Relaxed point defects in Rh2As (Pnma)

Each is one defect in a periodic cell, named by the atoms that it adds and removes. Nearby atoms may have rearranged, and its site needn't be the most stable one. Unless it was free, the lattice is the bulk crystal's, which may come from another functional.

One interstitial H atom (As24HRh48), relaxed in PBEsol with the lattice free:
73
Lattice="-5.7734 -0.0148 7.3752 0.0666 -0.0262 14.804 0.0032 11.8079 -0.0208" pbc="T T T"
Rh -0.823 2.938 3.178
Rh -0.844 6.869 3.174
Rh -0.838 10.79 3.173
As -1.483 0.964 4.501
As -1.516 4.9 4.531
As -1.536 8.836 4.534
Rh -3.085 2.928 4.984
Rh -3.077 6.869 5.013
Rh -3.104 10.801 4.986
Rh -0.136 2.914 6.078
Rh -0.157 6.856 6.113
Rh -0.133 10.814 6.077
As -4.402 0.973 6.443
As -4.4 4.89 6.536
As -4.399 8.842 6.537
Rh -2.024 0.956 6.81
Rh -2.015 4.882 6.856
Rh -2.019 8.853 6.866
Rh -3.732 2.915 7.92
Rh -3.718 6.86 7.914
Rh -3.71 10.835 7.973
As -1.329 2.925 8.229
As -1.337 6.862 8.244
As -1.308 10.803 8.23
Rh -5.69 0.975 8.592
Rh -5.588 4.895 8.677
Rh -5.575 8.83 8.677
H -3.955 0.673 8.793
Rh -2.539 1.001 9.737
Rh -2.644 4.895 9.768
Rh -2.644 8.808 9.781
As -4.221 6.85 10.243
As -4.208 2.957 10.252
As -4.22 10.681 10.299
Rh -0.787 2.947 10.577
Rh -0.796 6.853 10.581
Rh -0.804 10.781 10.579
Rh -4.847 0.93 11.527
Rh -4.898 4.899 11.605
Rh -4.919 8.781 11.633
As -1.467 0.956 11.938
As -1.475 4.892 11.932
As -1.471 8.815 11.939
Rh -3.042 2.926 12.397
Rh -3.042 6.851 12.406
Rh -3.047 10.759 12.415
Rh -0.121 2.908 13.491
Rh -0.102 6.854 13.5
Rh -0.09 10.805 13.498
As -4.388 0.944 13.898
As -4.373 4.885 13.938
As -4.365 8.806 13.954
Rh -2.019 0.943 14.233
Rh -1.981 4.89 14.256
Rh -1.969 8.816 14.266
Rh -3.698 2.914 15.304
Rh -3.687 6.846 15.322
Rh -3.691 10.785 15.307
As -1.318 2.942 15.637
As -1.295 6.849 15.643
As -1.306 10.776 15.631
Rh -5.572 0.943 16.05
Rh -5.562 4.882 16.078
Rh -5.558 8.812 16.087
Rh -2.598 0.945 17.153
Rh -2.61 4.872 17.173
Rh -2.619 8.809 17.17
As -4.175 2.92 17.63
As -4.184 10.764 17.628
As -4.178 6.84 17.651
Rh -4.86 0.942 18.93
Rh -4.854 4.879 19.004
Rh -4.86 8.802 19.002
